Relaxed structures from a DFT study of interstitial Mn in Si (Fd-3m)

They can include metastable forms and reference structures, such as a clean host or a free molecule. Learned potentials proposed many of the starting structures, and made any amorphous part.

A periodic cell (MnSi256, charge +2, net moment 5 μB), relaxed in HSE06:
257
Lattice="-10.8781 10.8781 10.8781 10.8781 -10.8781 10.8781 10.8781 10.8781 -10.8781" pbc="T T T"
Si 9.519 9.518 -9.517
Si 10.877 8.159 -8.158
Si 8.16 10.878 -8.16
Si 9.521 6.798 -6.799
Si 14.948 6.798 -6.799
Si 6.803 9.52 -6.796
Si 5.45 5.436 -5.438
Si 10.877 5.439 -5.438
Si 16.305 5.441 -5.438
Si 8.16 8.156 -5.441
Si 13.592 8.159 -5.438
Si 5.44 10.879 -5.441
Si 10.876 10.877 -5.441
Si 8.157 13.596 -5.444
Si 4.099 4.091 -4.059
Si 9.519 4.08 -4.079
Si 14.952 4.076 -4.077
Si 6.803 6.801 -4.077
Si 12.236 6.798 -4.079
Si 4.087 9.526 -4.071
Si 9.521 9.514 -4.083
Si 6.799 12.239 -4.082
Si 5.449 2.713 -2.709
Si 10.879 2.721 -2.72
Si 16.315 2.721 -2.718
Si 2.72 5.436 -2.708
Si 8.16 5.437 -2.719
Si 13.595 5.44 -2.719
Si 5.44 8.156 -2.718
Si 10.876 8.156 -2.72
Si 2.716 10.879 -2.718
Si 8.152 10.867 -2.73
Si 5.428 13.591 -2.73
Si 4.078 1.36 -1.356
Si 9.515 1.364 -1.362
Si 14.956 1.363 -1.358
Si 20.393 1.357 -1.355
Si 1.359 4.079 -1.35
Si 6.802 4.082 -1.355
Si 12.236 4.08 -1.36
Si 17.674 4.076 -1.355
Si 4.081 6.801 -1.355
Si 9.519 6.797 -1.36
Si 14.952 6.795 -1.355
Si 1.362 9.52 -1.355
Si 6.799 9.515 -1.358
Si 12.24 9.513 -1.362
Si 4.075 12.238 -1.358
Si 9.53 12.217 -1.38
Si 1.358 14.958 -1.36
Si 6.778 14.969 -1.38
Si 4.074 17.679 -1.362
Si 1.356 20.392 -1.355
Si 8.094 13.533 -0.064
Si 0.001 -0.001 0.002
Si 5.437 0.001 0.003
Si 10.88 0.011 -0.001
Si 16.327 0.01 -0.005
Si 2.72 2.718 0.005
Si 8.16 2.721 0.002
Si 13.598 2.724 -0.001
Si -0.001 5.439 0.006
Si 5.439 5.437 0.002
Si 10.877 5.439 0
Si 2.717 8.156 0.003
Si 8.157 8.153 -0.001
Si 13.595 8.156 0.003
Si -0.002 10.878 0.002
Si 5.428 10.867 -0.005
Si 10.875 10.866 -0.001
Si 2.714 13.596 -0.001
Si -0.001 16.317 0
Si 5.427 16.314 -0.001
Si 2.717 19.034 0.002
Si 9.502 -1.346 1.344
Si 4.074 -1.358 1.357
Si 14.977 -1.34 1.372
Si 1.358 1.359 1.361
Si 6.796 1.364 1.357
Si 12.237 1.368 1.36
Si 17.681 1.364 1.363
Si -1.36 4.079 1.363
Si 4.079 4.08 1.361
Si 9.518 4.082 1.36
Si 14.957 4.08 1.361
Si 1.359 6.798 1.363
Si 6.798 6.797 1.361
Si 12.237 6.796 1.36
Si -1.36 9.518 1.361
Si 4.074 9.514 1.363
Si 9.518 9.509 1.36
Si 1.358 12.237 1.361
Si 6.778 12.217 1.372
Si -1.358 14.957 1.36
Si 4.07 14.957 1.36
Si 1.356 17.676 1.36
Si 5.427 -2.719 2.723
Si 10.878 -2.673 2.72
Si 16.328 -2.719 2.717
Si 2.717 0 2.721
Si 8.157 0.011 2.723
Si 13.598 0.011 2.717
Si -0.001 2.719 2.72
Si 5.438 2.721 2.721
Si 10.877 2.725 2.72
Si 16.317 2.721 2.719
Si -2.721 5.439 2.72
Si 2.719 5.439 2.72
Si 8.157 5.439 2.72
Si 13.598 5.439 2.72
Si -0.001 8.159 2.72
Si 5.438 8.156 2.719
Si 10.877 8.152 2.72
Si -2.718 10.877 2.721
Si 2.717 10.877 2.719
Si 8.157 10.866 2.717
Si -0.001 13.597 2.72
Si 5.427 13.596 2.717
Si -2.714 16.317 2.72
Si 2.713 16.317 2.72
Si 14.971 -4.064 4.095
Si 1.358 -1.36 4.079
Si 6.778 -1.34 4.067
Si 12.253 -1.346 4.095
Si -1.36 1.359 4.079
Si 4.074 1.364 4.076
Si 9.518 1.368 4.079
Si 14.959 1.364 4.082
Si -4.08 4.08 4.079
Si 1.359 4.079 4.077
Si 6.798 4.08 4.079
Si 12.237 4.082 4.08
Si -1.36 6.798 4.077
Si 4.079 6.798 4.079
Si 9.518 6.796 4.08
Si -4.076 9.514 4.076
Si 1.358 9.518 4.079
Si 6.796 9.513 4.082
Si 12.237 9.509 4.079
Si -1.359 12.237 4.079
Si 4.074 12.235 4.082
Si 9.502 12.223 4.095
Si 6.784 14.941 4.095
Si -4.071 14.957 4.079
Si 1.356 14.957 4.079
Si 9.447 -4.009 4.15
Si 13.605 -2.712 5.448
Si 5.428 0.01 5.445
Si 10.875 0.011 5.441
Si 2.717 2.721 5.437
Si 8.157 2.724 5.441
Si 13.595 2.721 5.437
Si -0.001 5.439 5.433
Si 5.439 5.44 5.437
Si 10.878 5.439 5.44
Si 16.316 5.437 5.437
Si -2.718 8.156 5.437
Si 2.72 8.159 5.435
Si 8.16 8.156 5.437
Si 13.598 8.153 5.441
Si -5.429 10.867 5.445
Si 0.001 10.878 5.437
Si 5.437 10.877 5.437
Si 10.88 10.866 5.44
Si -2.716 13.596 5.441
Si 2.717 13.599 5.437
Si 8.15 13.589 5.448
Si 10.877 -5.439 5.486
Si 8.094 -2.656 5.504
Si 9.502 -6.815 6.813
Si 6.778 -4.092 6.82
Si 12.253 -4.064 6.813
Si 4.075 -1.361 6.798
Si 9.53 -1.34 6.82
Si 1.362 1.357 6.794
Si 6.799 1.363 6.798
Si 12.24 1.364 6.802
Si -1.36 4.079 6.79
Si 4.081 4.076 6.794
Si 9.519 4.08 6.799
Si 14.953 4.082 6.795
Si -4.082 6.801 6.794
Si 1.359 6.798 6.79
Si 6.802 6.795 6.795
Si 12.236 6.797 6.8
Si -1.363 9.52 6.794
Si 4.078 9.517 6.796
Si 9.515 9.513 6.802
Si -4.077 12.239 6.798
Si 1.356 12.242 6.795
Si 6.79 12.23 6.807
Si -0.004 2.718 8.147
Si -2.721 5.436 8.147
Si 2.72 5.441 8.147
Si 0.002 8.159 8.147
Si 5.449 8.164 8.148
Si 2.725 10.888 8.148
Si 10.88 -8.16 8.171
Si 8.157 -5.437 8.171
Si 5.428 -2.714 8.17
Si 10.875 -2.719 8.171
Si 2.716 -0.002 8.158
Si 8.152 0.01 8.17
Si 5.44 2.721 8.158
Si 10.876 2.721 8.159
Si 8.16 5.44 8.158
Si 13.595 5.437 8.159
Si -5.441 8.156 8.158
Si 10.879 8.156 8.159
Si -8.154 10.867 8.17
Si -2.718 10.879 8.158
Si 8.16 10.877 8.16
Si 9.518 -4.08 9.528
Si 6.799 -1.361 9.522
Si 4.087 1.351 9.511
Si 9.521 1.364 9.523
Si 1.375 4.063 9.504
Si 6.803 4.076 9.516
Si -1.376 6.814 9.504
Si 4.099 6.786 9.498
Si 9.519 6.798 9.518
Si -4.088 9.526 9.511
Si 1.347 9.539 9.498
Si 6.801 9.517 9.52
Si -0.001 5.439 10.832
Si 2.783 8.222 10.814
Si 8.16 -8.157 10.881
Si 5.438 -5.438 10.88
Si 8.157 -2.719 10.883
Si 5.44 -0.002 10.881
Si 2.727 2.711 10.87
Si 8.16 2.721 10.881
Si 5.45 5.441 10.877
Si -2.728 8.166 10.87
Si 8.163 8.159 10.877
Si 6.798 -4.081 12.239
Si 4.081 -1.365 12.235
Si 1.375 1.345 12.222
Si 6.803 1.357 12.235
Si -1.431 4.008 12.168
Si 4.093 4.063 12.222
Si -4.094 6.814 12.222
Si 6.807 6.798 12.238
Si 1.43 6.869 12.168
Si 5.439 -2.722 13.599
Si 2.72 -0.012 13.601
Si -0.001 2.673 13.598
Si 5.45 2.718 13.601
Si -2.766 5.439 13.598
Mn -0.001 5.439 13.598
Si 2.765 5.439 13.598
Si 4.099 1.339 14.945
Si 4.079 -4.081 14.957
Si 1.43 4.009 15.028
Si 2.783 2.655 16.382
Si 4.078 -1.364 17.676
Si 1.347 1.339 17.698

A periodic cell (MnSi256, charge +1, net moment 4 μB), relaxed in HSE06:
257
Lattice="-10.8781 10.8781 10.8781 10.8781 -10.8781 10.8781 10.8781 10.8781 -10.8781" pbc="T T T"
Si 10.874 8.158 -8.155
Si 8.158 10.874 -8.155
Si 9.512 6.8 -6.793
Si 6.8 9.512 -6.793
Si 5.438 5.438 -5.44
Si 13.646 8.102 -5.382
Si 8.154 8.154 -5.434
Si 10.874 10.874 -5.439
Si 8.102 13.646 -5.383
Si 9.516 4.078 -4.079
Si 6.794 6.794 -4.075
Si 12.227 6.778 -4.059
Si 4.078 9.516 -4.079
Si 9.512 9.512 -4.081
Si 6.778 12.227 -4.059
Si 5.441 2.722 -2.722
Si 10.878 2.72 -2.72
Si 2.722 5.442 -2.722
Si 8.159 5.438 -2.719
Si 13.601 5.428 -2.708
Si 5.438 8.159 -2.719
Si 10.878 8.161 -2.715
Si 2.719 10.879 -2.72
Si 8.161 10.878 -2.715
Si 5.427 13.602 -2.708
Si 9.519 1.36 -1.361
Si 14.957 1.361 -1.359
Si 6.799 4.078 -1.359
Si 12.236 4.073 -1.354
Si 4.078 6.8 -1.359
Si 9.516 6.799 -1.359
Si 1.36 9.519 -1.361
Si 6.798 9.516 -1.359
Si 4.073 12.237 -1.354
Si 1.361 14.957 -1.36
Si 10.878 0.001 0
Si 16.314 0 0.003
Si 2.744 2.744 -0.025
Si 8.16 2.72 -0.001
Si 13.597 2.716 0.004
Si 5.441 5.442 -0.003
Si 10.878 5.44 0
Si 2.72 8.161 -0.001
Si 8.157 8.158 0.001
Si 0.001 10.878 -0.001
Si 5.439 10.879 0
Si 10.876 10.877 0.003
Si 2.715 13.598 0.004
Si -0.001 16.314 0.003
Si 1.387 1.389 1.33
Si 9.52 -1.359 1.359
Si 14.953 -1.359 1.36
Si 6.803 1.36 1.36
Si 12.236 1.358 1.361
Si 17.68 1.363 1.356
Si 4.086 4.087 1.369
Si 9.519 4.08 1.359
Si 14.957 4.079 1.358
Si 1.359 6.804 1.36
Si 6.798 6.799 1.361
Si 12.237 6.798 1.36
Si -1.359 9.52 1.359
Si 4.08 9.519 1.359
Si 9.517 9.517 1.361
Si 1.358 12.237 1.361
Si 6.798 12.238 1.36
Si -1.36 14.954 1.36
Si 4.078 14.957 1.358
Si 1.362 17.681 1.356
Si 10.878 -2.719 2.718
Si 16.312 -2.717 2.719
Mn 0.003 0.003 2.716
Si 2.779 -0.013 2.732
Si 8.162 0 2.719
Si 13.595 -0.001 2.721
Si 5.448 2.723 2.719
Si 10.878 2.72 2.718
Si 16.314 2.717 2.719
Si -0.013 2.781 2.732
Si 2.722 5.448 2.719
Si 8.161 5.44 2.719
Si 13.597 5.438 2.719
Si 0 8.162 2.719
Si 5.44 8.161 2.719
Si 10.879 8.159 2.719
Si -2.72 10.879 2.718
Si 2.719 10.878 2.718
Si 8.158 10.879 2.719
Si -0.002 13.595 2.721
Si 5.438 13.598 2.719
Si -2.717 16.313 2.719
Si 2.716 16.314 2.719
Si 9.519 -4.078 4.078
Si 14.956 -4.079 4.081
Si 1.452 -1.413 4.132
Si 6.803 -1.359 4.079
Si 12.236 -1.361 4.081
Si 4.093 1.375 4.094
Si 9.52 1.36 4.078
Si 14.953 1.36 4.079
Si -1.412 1.453 4.131
Si 1.374 4.095 4.094
Si 6.804 4.082 4.081
Si 12.238 4.078 4.077
Si -1.36 6.804 4.079
Si 4.082 6.804 4.081
Si 9.519 6.8 4.078
Si -4.079 9.519 4.078
Si 1.36 9.52 4.078
Si 6.799 9.52 4.078
Si -1.362 12.237 4.081
Si 4.078 12.238 4.077
Si -4.08 14.956 4.081
Si 1.359 14.954 4.079
Si 10.878 -5.437 5.436
Si 8.161 -2.719 5.439
Si 13.596 -2.72 5.44
Si 5.448 0 5.441
Si 10.878 0.001 5.439
Si 16.312 0 5.436
Si 2.724 2.725 5.445
Si 8.16 2.717 5.438
Si 13.595 2.72 5.439
Si 0 5.449 5.442
Si 5.44 5.44 5.437
Si 10.877 5.437 5.435
Si -2.72 8.161 5.439
Si 2.717 8.161 5.438
Si 8.158 8.159 5.436
Si -5.438 10.879 5.436
Si 0 10.879 5.439
Si 5.437 10.878 5.435
Si -2.721 13.596 5.44
Si 2.719 13.596 5.439
Si 0 16.313 5.437
Si 14.956 -6.8 6.798
Si 6.801 -4.078 6.798
Si 12.236 -4.079 6.799
Si 4.094 -1.351 6.815
Si 9.519 -1.358 6.798
Si 1.362 1.363 6.795
Si 6.804 1.361 6.802
Si 12.238 1.36 6.799
Si -1.352 4.095 6.815
Si 4.084 4.084 6.803
Si 9.52 4.075 6.795
Si 14.954 4.079 6.798
Si -4.079 6.802 6.798
Si 1.36 6.804 6.803
Si 6.799 6.8 6.796
Si 12.238 6.795 6.793
Si -1.359 9.519 6.798
Si 4.075 9.521 6.795
Si 9.518 9.519 6.794
Si -4.08 12.236 6.799
Si 1.359 12.238 6.799
Si 6.795 12.239 6.793
Si 4.078 14.955 6.798
Si 10.878 8.156 8.149
Si 8.156 10.878 8.149
Si 8.16 -5.438 8.157
Si 5.447 -2.723 8.167
Si 10.878 -2.717 8.157
Si 2.716 0 8.161
Si 8.161 0 8.16
Si -0.001 2.717 8.162
Si 5.439 2.718 8.159
Si 10.878 2.72 8.159
Si -2.723 5.448 8.167
Si 2.718 5.44 8.159
Si 8.155 5.431 8.15
Si 13.596 5.439 8.157
Si -5.439 8.161 8.157
Si -0.001 8.162 8.161
Si 5.43 8.155 8.15
Si -2.718 10.879 8.157
Si 2.719 10.879 8.159
Si 5.438 13.596 8.158
Si 9.503 -9.503 9.503
Si 6.794 -6.794 9.513
Si 12.229 -6.791 9.511
Si 4.078 -4.079 9.521
Si 9.516 -4.074 9.515
Si 1.359 -1.359 9.522
Si 6.802 -1.357 9.522
Si -1.36 1.36 9.522
Si 4.078 1.361 9.518
Si 9.52 1.36 9.519
Si -4.079 4.079 9.521
Si 1.361 4.079 9.518
Si 6.799 4.077 9.519
Si -6.794 6.794 9.513
Si -1.358 6.803 9.522
Si 4.076 6.799 9.519
Si 9.526 6.783 9.503
Si -9.504 9.504 9.503
Si -4.074 9.517 9.515
Si 1.36 9.521 9.519
Si 6.783 9.527 9.503
Si -6.792 12.229 9.511
Si 8.102 8.102 10.83
Si 10.865 10.865 10.816
Si 8.152 -8.153 10.872
Si 5.438 -5.438 10.88
Si 10.878 -5.43 10.875
Si 2.719 -2.719 10.88
Si 8.16 -2.718 10.88
Si 5.438 0.001 10.878
Si -2.72 2.72 10.88
Si 2.715 2.716 10.878
Si 8.158 2.718 10.878
Si -5.439 5.439 10.88
Si 0 5.438 10.878
Si 5.427 5.428 10.874
Si -8.154 8.153 10.872
Si -2.718 8.16 10.88
Si 2.717 8.159 10.878
Si -5.431 10.878 10.875
Si 9.466 9.466 12.144
Si 9.503 -6.783 12.223
Si 6.795 -4.074 12.237
Si 4.078 -1.358 12.238
Si 1.358 1.358 12.239
Si 6.798 1.36 12.238
Si -1.358 4.079 12.238
Si 4.073 4.073 12.239
Si -4.075 6.795 12.237
Si 1.359 6.799 12.238
Si 6.778 6.778 12.248
Si -6.785 9.504 12.223
Si 8.156 -5.43 13.597
Si 5.437 -2.716 13.598
Si 2.719 0.001 13.597
Si 0.001 2.72 13.597
Si 5.439 2.72 13.597
Si -2.717 5.437 13.598
Si 2.719 5.44 13.597
Si -5.431 8.156 13.597
Si 6.783 -6.783 14.949
Si -6.784 6.783 14.949
Si 4.075 -4.075 14.955
Si 1.36 -1.359 14.955
Si -1.359 1.36 14.955
Si 4.08 1.36 14.957
Si -4.076 4.075 14.955
Si 1.36 4.08 14.957
Si 5.43 -5.431 16.32
Si 2.717 -2.718 16.315
Si 0 0 16.314
Si -2.719 2.717 16.315
Si 2.72 2.72 16.315
Si -5.431 5.431 16.32
Si 4.082 -1.361 17.671
Si 1.359 1.36 17.672
Si -1.362 4.083 17.671
Si 2.722 0 19.027
Si 0 2.723 19.027

A periodic cell (MnSi256, net moment 3 μB), relaxed in HSE06:
257
Lattice="-10.8781 10.8781 10.8781 10.8781 -10.8781 10.8781 10.8781 10.8781 -10.8781" pbc="T T T"
Si 9.52 9.519 -9.516
Si 10.88 8.16 -8.156
Si 8.157 10.878 -8.159
Si 9.519 6.803 -6.795
Si 6.798 9.519 -6.798
Si 5.438 5.442 -5.436
Si 10.878 5.44 -5.438
Si 8.158 8.161 -5.437
Si 5.437 10.877 -5.437
Si 4.08 4.079 -4.079
Si 14.958 4.079 -4.078
Si 6.8 6.8 -4.077
Si 12.237 6.8 -4.078
Si 4.078 9.516 -4.077
Si 9.518 9.52 -4.078
Si 6.797 12.238 -4.079
Si 4.079 14.957 -4.078
Si 5.44 2.719 -2.72
Si 10.879 2.718 -2.719
Si 16.318 2.721 -2.718
Si 2.72 5.439 -2.72
Si 8.159 5.438 -2.721
Si 13.595 5.436 -2.72
Si 5.439 8.158 -2.718
Si 10.878 8.16 -2.719
Si 2.718 10.874 -2.715
Si 8.158 10.879 -2.719
Si 5.438 13.597 -2.718
Si 2.722 16.32 -2.72
Si 4.079 1.36 -1.361
Si 9.517 1.36 -1.36
Si 14.957 1.361 -1.359
Si 1.359 4.081 -1.36
Si 6.799 4.079 -1.361
Si 12.236 4.078 -1.358
Si 4.078 6.799 -1.36
Si 9.518 6.799 -1.36
Si 6.798 9.519 -1.36
Si 4.078 12.237 -1.358
Si 9.517 12.235 -1.357
Si 14.95 6.79 -1.349
Si 1.368 14.965 -1.349
Si -0.001 0 -0.001
Si 5.439 0.001 0
Si 10.877 0.001 0
Si 16.317 0.001 0
Si 2.719 2.72 -0.001
Si 8.158 2.719 0
Si 13.599 2.721 0.001
Si 5.439 5.439 -0.001
Si 10.876 5.437 0
Si 2.718 8.163 -0.003
Si 8.158 8.159 -0.001
Si 13.592 8.157 0.004
Si -0.014 10.86 0.019
Si 5.439 10.878 0
Si 10.877 10.876 0.002
Si 2.718 13.593 0.005
Si 0.002 16.323 0.004
Si 5.437 16.316 0.001
Si 4.08 -1.358 1.36
Si 9.52 -1.361 1.359
Si 14.958 -1.359 1.358
Si 1.358 1.361 1.358
Si 6.801 1.357 1.359
Si 12.238 1.36 1.36
Si 17.676 1.36 1.359
Si -1.361 4.081 1.359
Si 4.086 4.072 1.358
Si 9.516 4.078 1.36
Si 14.959 4.08 1.362
Si 1.378 6.78 1.353
Si 6.798 6.801 1.358
Si 12.233 6.796 1.361
Si -1.281 9.44 1.439
Si 4.078 9.519 1.359
Si 9.517 9.517 1.362
Si 1.348 12.237 1.361
Si 6.798 12.238 1.359
Si -1.351 14.967 1.369
Si 4.078 14.956 1.362
Si 1.363 17.681 1.361
Si 5.439 -2.718 2.72
Si 16.318 -2.72 2.719
Si 2.717 0.001 2.717
Si 8.161 -0.002 2.719
Si 13.599 0 2.717
Si -0.002 2.72 2.718
Si 5.443 2.715 2.719
Si 10.877 2.719 2.72
Si 16.318 2.719 2.721
Si 2.73 5.428 2.721
Si 8.157 5.441 2.717
Si 13.596 5.439 2.72
Si 5.438 8.16 2.718
Si 10.876 8.156 2.722
Si -2.701 10.86 2.706
Si 2.718 10.881 2.716
Si 8.158 10.879 2.719
Si 0.001 13.601 2.721
Si 5.439 13.596 2.721
Si -2.716 16.323 2.722
Si 2.72 16.318 2.72
Si 0.056 8.102 2.776
Si 4.08 -4.078 4.079
Si 14.958 -4.079 4.078
Si 1.36 -1.357 4.08
Si 6.799 -1.359 4.079
Si 12.241 -1.361 4.075
Si -1.363 1.361 4.078
Si 4.076 1.36 4.075
Si 9.517 1.359 4.08
Si 14.959 1.359 4.078
Si -4.08 4.081 4.08
Si 1.359 4.077 4.079
Si 6.799 4.082 4.075
Si 12.236 4.078 4.079
Si -1.367 6.78 4.098
Si 4.081 6.799 4.079
Si 9.516 6.798 4.081
Si 14.955 6.798 4.081
Si 1.378 9.525 4.098
Si 6.798 9.521 4.078
Si 12.233 9.517 4.083
Si -1.359 12.237 4.068
Si 4.078 12.238 4.08
Si -4.069 14.965 4.088
Si 1.361 14.959 4.081
Si 10.878 -5.44 5.438
Si 2.72 -2.719 5.44
Si 8.162 -2.721 5.434
Si 13.598 -2.72 5.438
Si -0.003 0.001 5.437
Si 5.436 0.003 5.435
Si 10.88 -0.003 5.434
Si -2.721 2.72 5.44
Si 2.718 2.718 5.438
Si 8.155 2.722 5.435
Si 13.6 2.72 5.437
Si -5.44 5.439 5.44
Si 5.44 5.441 5.438
Si 10.878 5.439 5.44
Si -2.723 8.163 5.438
Si 8.157 8.162 5.437
Si -5.435 10.874 5.439
Si -0.004 10.881 5.439
Si 5.439 10.88 5.44
Si 10.875 10.878 5.441
Si -2.715 13.593 5.438
Si 2.72 13.598 5.44
Si 5.438 16.315 5.437
Si 0.001 5.428 5.45
Si 2.73 8.157 5.45
Si 9.52 -6.798 6.801
Si 6.809 -4.088 6.792
Si 12.239 -4.08 6.797
Si 4.077 -1.353 6.797
Si 9.527 -1.369 6.79
Si 12.246 1.35 6.792
Si 1.355 1.36 6.796
Si 6.787 1.371 6.791
Si -1.362 4.072 6.806
Si 4.075 4.084 6.795
Si 9.511 4.081 6.797
Si -4.08 6.799 6.798
Si 1.359 6.799 6.802
Si 6.799 6.803 6.796
Si 12.236 6.799 6.8
Si -6.797 9.516 6.798
Si -1.361 9.519 6.798
Si 4.086 9.52 6.806
Si 9.516 9.519 6.8
Si -4.078 12.237 6.798
Si 1.36 12.238 6.798
Si 6.799 12.239 6.799
Si -1.358 14.956 6.798
Si 5.419 -2.748 8.139
Si 8.158 0 8.105
Si 10.906 2.739 8.139
Si 10.879 -8.159 8.16
Si 8.163 -5.438 8.164
Si 10.879 -2.721 8.155
Si 2.715 0.003 8.157
Si -0.001 2.715 8.163
Si 5.432 2.727 8.152
Si -2.721 5.439 8.159
Si 2.718 5.441 8.16
Si 8.155 5.443 8.157
Si -5.438 8.158 8.159
Si -0.002 8.16 8.158
Si 5.443 8.159 8.163
Si 10.877 8.159 8.16
Si -8.158 10.877 8.158
Si -2.72 10.878 8.159
Si 2.72 10.88 8.159
Si 8.158 10.879 8.159
Si 9.517 -9.518 9.518
Si 6.8 -6.798 9.52
Si 9.519 -4.067 9.52
Si 1.359 -1.359 9.519
Si 6.752 -1.366 9.472
Si 12.226 -1.36 9.52
Si 4.07 1.371 9.507
Si 9.524 1.406 9.473
Si -4.081 4.079 9.519
Si 1.355 4.082 9.519
Si 6.787 4.088 9.507
Si -6.798 6.8 9.52
Si -1.362 6.801 9.518
Si 4.076 6.803 9.519
Si 9.517 6.799 9.519
Si -9.518 9.519 9.518
Si -4.08 9.519 9.518
Si 1.358 9.521 9.518
Si 6.801 9.519 9.521
Si 8.158 -8.158 10.879
Si 5.444 -5.438 10.883
Si 10.874 -5.438 10.876
Si 8.177 -2.705 10.897
Si 5.385 0 10.878
Mn 8.165 -0.006 10.885
Si -2.721 2.719 10.878
Si 2.715 2.722 10.875
Si 8.158 2.774 10.878
Si -0.003 5.441 10.877
Si 5.437 5.443 10.875
Si -8.157 8.161 10.878
Si -2.721 8.159 10.878
Si 2.717 8.162 10.877
Si 8.16 8.16 10.881
Si 6.8 -4.067 12.239
Si 4.07 -1.369 12.247
Si 1.359 1.359 12.237
Si 6.753 1.406 12.244
Si -1.36 4.078 12.237
Si 4.077 4.081 12.231
Si -4.08 6.799 12.238
Si 1.36 6.798 12.236
Si 6.799 6.799 12.237
Si 8.155 -5.438 13.594
Si 5.435 -2.721 13.599
Si 2.713 -0.003 13.6
Si 0 2.719 13.597
Si 5.419 2.739 13.627
Si -2.72 5.437 13.596
Si 2.72 5.439 13.598
Si 0.002 8.156 13.596
Si 6.8 -1.36 14.946
Si 4.071 1.35 14.966
Si -1.36 1.36 14.958
Si -4.078 4.078 14.956
Si 1.359 4.078 14.957
Si -1.359 6.796 14.953
Si 2.718 -2.72 16.318
Si -2.719 2.721 16.319
Si 2.716 2.72 16.32
Si 1.358 1.359 17.679
